Relaxed crystal structures

CsInH4 (I41/amd), relaxed in r2SCAN+rVV10:
{"group": "I4_1/amd", "origin": 2, "cell": {"a": 5.713, "c": 14.626}, "sites": [["Cs", "4a", 0, 0.75, 0.125], ["In", "4b", 0, 0.25, 0.375], ["H", "16h", 0, 0.0074, 0.6921]]}

CsScH4 (P4/mmm), relaxed in r2SCAN+rVV10:
{"group": "P4/mmm", "cell": {"a": 3.935, "c": 6.684}, "sites": [["Cs", "1d", 0.5, 0.5, 0.5], ["Sc", "1a", 0, 0, 0], ["H", "2f", 0, 0.5, 0], ["H", "2g", 0, 0, 0.2909]]}

NH4Br (P-43m), relaxed in r2SCAN+rVV10:
{"group": "P-43m", "cell": {"a": 3.986}, "sites": [["N", "1a", 0, 0, 0], ["Br", "1b", 0.5, 0.5, 0.5], ["H", "4e", 0.1496, 0.1496, 0.1496]]}

CsBH4 (P42/nmc), relaxed in r2SCAN+rVV10:
{"group": "P4_2/nmc", "origin": 1, "cell": {"a": 5.125, "c": 7.243}, "sites": [["Cs", "2a", 0, 0, 0], ["B", "2b", 0, 0, 0.5], ["H", "8g", 0, 0.1955, 0.5978]]}

CsBH4 (P4/nmm), relaxed in r2SCAN+rVV10:
{"group": "P4/nmm", "origin": 1, "cell": {"a": 6.049, "c": 4.559}, "sites": [["B", "2a", 0, 0, 0], ["Cs", "2c", 0, 0.5, 0.6621], ["H", "8i", 0, 0.165, 0.1559]]}

BaCaH4 (Pmc21), relaxed in r2SCAN:
{"group": "Pmc2_1", "cell": {"a": 3.864, "b": 7.342, "c": 6.341}, "sites": [["Ba", "2a", 0, 0.857, 0.24], ["Ca", "2b", 0.5, 0.631, 0.759], ["H", "2a", 0, 0.2034, 0.3376], ["H", "2a", 0, 0.4374, 0.9846], ["H", "2b", 0.5, 0.3449, 0.6243], ["H", "2b", 0.5, 0.0894, 0.0448]]}

NaScH4 (P4/mmm), relaxed in r2SCAN+rVV10:
{"group": "P4/mmm", "cell": {"a": 3.443, "c": 5.252}, "sites": [["Na", "1a", 0, 0, 0], ["Sc", "1d", 0.5, 0.5, 0.5], ["H", "4i", 0, 0.5, 0.2854]]}

NH4Cl (P-43m), relaxed in r2SCAN:
{"group": "P-43m", "cell": {"a": 3.832}, "sites": [["N", "1a", 0, 0, 0], ["Cl", "1b", 0.5, 0.5, 0.5], ["H", "4e", 0.1555, 0.1555, 0.1555]]}

NH4Br (P4/nmm), relaxed in r2SCAN+rVV10:
{"group": "P4/nmm", "origin": 1, "cell": {"a": 5.664, "c": 4.016}, "sites": [["N", "2a", 0, 0, 0], ["Br", "2c", 0, 0.5, 0.4785], ["H", "8i", 0, 0.149, 0.1482]]}

CsBH4 (P4/nmm), relaxed in r2SCAN:
{"group": "P4/nmm", "origin": 1, "cell": {"a": 6.141, "c": 4.626}, "sites": [["B", "2a", 0, 0, 0], ["Cs", "2c", 0, 0.5, 0.6682], ["H", "8i", 0, 0.1625, 0.1537]]}
